Relaxed surfaces of Ag2HfIn (Fm-3m)

Miller indices refer to the conventional cell with roughly a = 6.7 Å. A slab's termination, or an adsorbate's site, needn't be the most stable one. Unless it was free, the lattice is the bulk crystal's, which may come from another functional.

A (110) slab (14 Ag, 7 Hf and 7 In atoms), relaxed in r2SCAN:
28
Lattice="4.7535 0 0 0 6.7225 0 0 0 29.2605" pbc="T T F"
Ag 2.377 1.528 7.181
Ag 2.377 5.195 7.181
In 0 3.361 7.389
Hf 0 0 7.789
Hf 2.377 3.361 9.485
In 2.377 0 9.848
Ag 0 1.829 10.016
Ag 0 4.894 10.016
Ag 2.377 1.752 12.13
Ag 2.377 4.971 12.13
Hf 0 0 12.218
In 0 3.361 12.4
In 2.377 0 14.63
Ag 0 1.599 14.63
Hf 2.377 3.361 14.63
Ag 0 5.124 14.63
In 0 3.361 16.86
Hf 0 0 17.042
Ag 2.377 1.752 17.131
Ag 2.377 4.971 17.131
Ag 0 1.829 19.245
Ag 0 4.894 19.245
In 2.377 0 19.413
Hf 2.377 3.361 19.776
Hf 0 0 21.472
In 0 3.361 21.871
Ag 2.377 1.528 22.08
Ag 2.377 5.195 22.08

A (111) slab (16 Ag, 8 Hf and 8 In atoms), relaxed in r2SCAN:
32
Lattice="4.7535 0 0 0 8.2333 0 0 0 30.5249" pbc="T T F"
In 0 2.527 7.809
Ag 2.377 1.015 8.238
Ag 0 5.314 8.593
Hf 2.377 3.741 9.282
Hf 0 8.2 9.499
Ag 2.377 6.624 9.638
Ag 0 2.691 10.706
In 2.377 1.12 11.26
In 0 5.516 11.398
Ag 2.377 3.947 12.194
Ag 0 0.005 12.441
Hf 2.377 6.727 13.185
Hf 0 2.737 13.475
Ag 2.377 1.227 14.145
Ag 0 5.537 14.417
In 2.377 4.066 15.178
In 0 0.05 15.347
Ag 2.377 6.813 16.108
Ag 0 2.889 16.38
Hf 2.377 1.379 17.049
Hf 0 5.623 17.34
Ag 2.377 4.111 18.083
Ag 0 0.169 18.331
In 2.377 6.834 19.127
In 0 2.997 19.265
Ag 2.377 1.426 19.819
Ag 0 5.726 20.887
Hf 2.377 4.15 21.026
Hf 0 0.376 21.242
Ag 2.377 7.036 21.932
Ag 0 3.102 22.286
In 2.377 1.59 22.716

A (331) slab (28 Ag, 14 Hf and 14 In atoms), relaxed in r2SCAN with the first 22 atoms held:
56
Lattice="9.507 0 0 2.3768 10.36 0 0 0 25.7957" pbc="T T F"
Ag 2.377 9.269 10.97
Ag 7.13 9.269 10.97
Hf 4.754 7.634 11.356
Hf 9.507 7.634 11.356
Ag 2.377 5.998 11.741
Ag 7.13 5.998 11.741
In 4.754 4.362 12.127
In 9.507 4.362 12.127
Ag 2.377 2.726 12.512
Ag 7.13 2.726 12.512
Hf 4.754 1.091 12.898
Hf 9.507 1.091 12.898
Ag 4.754 9.815 13.283
Ag 9.507 9.815 13.283
In 2.377 8.179 13.669
In 7.13 8.179 13.669
Ag 4.754 6.543 14.055
Ag 9.507 6.543 14.055
Hf 2.377 4.907 14.44
Hf 7.13 4.907 14.44
Ag 4.754 3.272 14.826
Ag 9.507 3.272 14.826
In 4.746 3.088 7.675
Ag 2.327 1.534 7.994
Ag 7.164 1.528 7.989
Hf 4.741 0.077 8.399
Hf 2.372 10.261 8.435
Ag 9.455 8.817 8.523
Ag 4.787 8.775 8.572
Ag 4.746 5.707 8.808
In 2.305 7.117 8.963
In 7.181 7.126 8.964
Ag 9.494 5.415 9.404
Ag 9.495 2.548 9.5
Hf 2.534 3.95 9.715
Hf 6.948 3.949 9.714
Ag 4.746 2.135 10.373
In 2.287 0.588 10.636
In 7.213 0.591 10.635
In 2.466 1.593 15.16
In 7.047 1.59 15.16
Ag 9.515 0.046 15.422
Hf 4.596 8.591 16.081
Hf 9.689 8.592 16.082
Ag 7.142 9.993 16.296
Ag 7.143 7.126 16.392
In 4.825 5.424 16.833
In 9.456 5.415 16.832
Ag 2.385 6.834 16.988
Ag 2.343 3.766 17.224
Ag 7.183 3.724 17.272
Hf 9.519 2.104 17.397
Hf 4.758 2.28 17.361
Ag 2.427 0.647 17.802
Ag 7.097 0.653 17.807
In 2.384 9.453 18.121

A (311) slab (28 Ag, 14 Hf and 14 In atoms), relaxed in r2SCAN:
56
Lattice="4.7535 0 0 0 15.7656 0 0 0 29.1883" pbc="T T F"
Hf 0 0.281 8.149
Ag 2.377 5.09 8.105
Ag 0 13.061 8.134
In 2.377 2.186 8.392
In 0 10.21 8.534
Ag 0 6.986 8.772
Ag 2.377 14.707 8.754
Ag 2.377 8.962 9.355
Hf 0 4.194 9.497
Hf 2.377 11.925 9.456
Ag 0 1.642 10.449
In 2.377 6.41 10.538
In 0 14.321 10.648
Ag 0 11.48 11.142
Ag 2.377 3.494 11.15
Hf 0 8.584 11.225
Hf 2.377 0.552 11.463
Ag 0 5.774 12.037
Ag 2.377 13.443 12.02
In 2.377 10.623 12.442
In 0 3.018 12.827
Ag 2.377 7.87 12.991
Ag 0 0.082 13.109
Hf 2.377 5.052 13.625
Hf 0 12.948 13.56
Ag 0 9.94 13.874
Ag 2.377 2.139 14.154
In 0 7.166 14.594
In 2.377 15.049 14.594
Ag 2.377 12.194 15.034
Ag 0 4.392 15.314
Hf 0 1.384 15.628
Hf 2.377 9.28 15.563
Ag 0 14.251 16.079
Ag 2.377 6.463 16.197
In 0 11.314 16.361
In 2.377 3.71 16.746
Ag 2.377 0.89 17.168
Ag 0 8.558 17.152
Hf 2.377 13.78 17.725
Ag 0 2.853 18.046
Hf 0 5.748 17.963
Ag 2.377 10.839 18.038
In 0 0.012 18.541
In 2.377 7.923 18.651
Ag 0 12.691 18.74
Hf 2.377 2.407 19.732
Hf 0 10.139 19.691
Ag 2.377 5.371 19.833
Ag 0 7.346 20.416
Ag 2.377 15.391 20.434
In 0 4.122 20.655
In 2.377 12.146 20.797
Hf 0 14.052 21.039
Ag 0 1.272 21.055
Ag 2.377 9.242 21.083
